Relaxed crystal structures

Nb5Si3 (P63/mcm), relaxed in PBEsol:
{"group": "P6_3/mcm", "cell": {"a": 7.509, "c": 5.221}, "sites": [["Nb", "4d", "1/3", "2/3", 0], ["Nb", "6g", 0.2495, 0, 0.25], ["Si", "6g", 0.6065, 0, 0.25]]}

HeNb10Si6 (P-62m), no spin, relaxed in r2SCAN:
{"group": "P-62m", "cell": {"a": 7.596, "c": 5.273}, "sites": [["Nb", "4h", "1/3", "2/3", 0.2501], ["Nb", "3f", 0.2636, 0, 0], ["Nb", "3g", 0.7524, 0, 0.5], ["Si", "3f", 0.6113, 0, 0], ["Si", "3g", 0.3942, 0, 0.5], ["He", "1a", 0, 0, 0]]}

Nb10Si6N (P-31m), relaxed in r2SCAN:
{"group": "P-31m", "cell": {"a": 7.553, "c": 5.236}, "sites": [["Nb", "2c", "1/3", "2/3", 0], ["Nb", "2d", "1/3", "2/3", 0.5], ["Nb", "6k", 0.2408, 0, 0.2424], ["Si", "6k", 0.5991, 0, 0.2603], ["N", "1a", 0, 0, 0]]}
